Relaxed structures from a DFT study of one Cr atom on free-standing graphene with a single C vacancy

They can include metastable forms and reference structures, such as a clean host or a free molecule. Learned potentials proposed many of the starting structures, and made any amorphous part.

A slab (C71Cr), relaxed in r2SCAN+rVV10:
72
Lattice="14.7285 0 0 -7.3642 12.7552 0 0 0 14" pbc="T T F"
C -1.231 7.794 6.129
C 1.223 7.794 6.129
C -0.004 8.503 6.12
C -0.004 9.919 6.129
C 7.361 0 6.171
C 7.361 1.416 6.186
C 6.133 2.125 6.202
C 8.588 2.125 6.211
C 6.134 3.542 6.196
C 8.588 3.542 6.205
C 4.906 4.25 6.202
C 7.36 4.251 6.19
C 9.815 4.25 6.215
C -2.46 5.671 6.187
C -0.004 5.671 6.191
C 2.453 5.671 6.178
C 4.906 5.668 6.186
C 7.361 5.668 6.205
C 9.815 5.668 6.195
C -1.231 6.378 6.159
C 1.224 6.378 6.155
C 3.679 6.376 6.171
C 6.134 6.377 6.212
C 8.587 6.377 6.216
C 11.042 6.376 6.179
C -3.684 7.791 6.187
C 3.677 7.791 6.186
C -2.457 8.501 6.16
C 2.45 8.502 6.161
C -2.456 9.918 6.191
C 2.448 9.918 6.199
C -1.23 10.628 6.156
C 1.222 10.628 6.161
C -1.228 12.045 6.178
C 1.221 12.045 6.186
C 4.915 -0.001 6.254
C 9.806 -0.001 6.269
C 4.908 1.416 6.262
C 9.813 1.416 6.279
C 3.677 2.124 6.342
C 3.68 3.544 6.262
C 11.041 3.544 6.279
C -0.004 4.26 6.307
C 2.456 4.259 6.253
C 12.265 4.259 6.266
C 6.132 7.792 6.279
C 8.589 7.792 6.279
C 4.901 8.494 6.269
C 9.82 8.495 6.267
C -3.678 10.624 6.308
C 3.67 10.623 6.32
C 11.043 2.124 6.361
C -1.238 3.56 6.369
C 1.231 3.56 6.36
C 7.36 8.503 6.361
C -4.901 9.905 6.369
C 4.894 9.905 6.378
C -3.667 12.043 6.361
C 3.659 12.042 6.378
C 2.463 1.423 6.533
C 12.258 1.423 6.55
C -1.24 2.16 6.59
C 1.233 2.16 6.58
C 7.361 9.906 6.551
C -6.115 10.603 6.592
C 6.107 10.602 6.599
C -4.878 12.745 6.582
C 4.87 12.745 6.6
C -0.002 1.535 6.838
C -6.038 11.987 6.841
C 6.031 11.986 6.854
Cr 0.001 0.004 7.88
